Relaxed structures: Pm-3m TbMg(100) on P4/nmm WO3(001)

2 cells of TbMg(100) on 1 of WO3(001), with [01-1] along [100]; the film is strained by −1.0% and −1.0% in the plane and +1.4% along its normal. The learned potential PET-MAD placed the film on the substrate, for up to three pairs of terminations. DFT then relaxed up to 6 Å on each side of the interface, with the rest of the substrate held and the rest of the film rigid, and the same atoms of each slab alone.

The interface (8 Mg, 36 O, 8 Tb and 12 W atoms), relaxed in r2SCAN+rVV10:
64
Lattice="5.3025 0 0 0 5.3025 0 0 0 50.4" pbc="T T F"
O 0 2.65 6.521
W 0.006 2.653 8.206
O 1.351 1.299 8.481
O 3.949 1.298 8.483
O 1.346 4.006 8.471
O 3.942 3.998 8.471
W 2.656 0.001 8.897
O 5.3 2.655 10.529
O 2.653 5.3 10.615
W 0 2.651 12.284
O 1.326 1.326 12.54
O 3.977 1.326 12.54
O 1.326 3.977 12.54
O 3.977 3.977 12.54
W 2.651 0 12.797
O 2.651 0 14.55
O 0 2.651 14.451
W 0 2.651 16.204
O 1.326 1.326 16.46
O 3.977 1.326 16.46
O 1.326 3.977 16.46
O 3.977 3.977 16.46
W 2.651 0 16.717
O 0 2.651 18.371
O 2.651 0 18.47
W 0 2.651 20.124
O 1.326 1.326 20.381
O 3.977 1.326 20.381
O 1.326 3.977 20.381
O 3.977 3.977 20.381
W 2.651 0 20.637
O 0 2.651 22.291
O 2.651 0 22.39
W 0 2.651 24.045
O 1.326 1.326 24.301
O 3.977 1.326 24.301
O 1.326 3.977 24.301
O 3.977 3.977 24.301
W 2.649 0.007 24.377
O 2.666 0.077 26.346
O 0.032 2.522 26.262
W 0.164 2.606 27.985
O 4.391 4.173 28.227
W 2.82 5.266 28.155
O 1.676 3.71 28.346
O 1.297 1.165 28.737
O 3.971 1.502 28.656
Tb 2.711 2.67 30.177
O 2.934 4.973 30.24
Tb 5.283 5.265 30.163
Mg 0.097 2.584 32.231
Mg 2.709 5.27 32.25
Tb 2.738 2.586 34.192
Tb 0.084 5.243 34.192
Mg 0.085 2.589 36.095
Mg 2.737 5.24 36.095
Tb 2.737 2.589 38.015
Tb 0.085 5.24 38.015
Mg 0.088 2.589 39.922
Mg 2.739 5.24 39.922
Tb 2.738 2.587 41.863
Tb 0.086 5.238 41.863
Mg 0.088 2.587 43.844
Mg 2.74 5.239 43.844

The strained slab of Pm-3m TbMg(100) alone (8 Mg and 8 Tb atoms), relaxed in r2SCAN+rVV10:
16
Lattice="5.3025 0 0 0 5.3025 0 0 0 26.88" pbc="T T F"
Tb 2.575 2.545 6.768
Tb 5.227 5.196 6.768
Mg 5.227 2.544 8.608
Mg 2.575 5.195 8.608
Tb 2.575 2.544 10.494
Tb 5.227 5.196 10.494
Mg 5.226 2.544 12.426
Mg 2.575 5.196 12.426
Tb 2.575 2.544 14.346
Tb 5.226 5.196 14.346
Mg 5.229 2.545 16.253
Mg 2.578 5.196 16.253
Tb 2.576 2.542 18.194
Tb 5.227 5.194 18.194
Mg 5.229 2.543 20.175
Mg 2.578 5.194 20.175
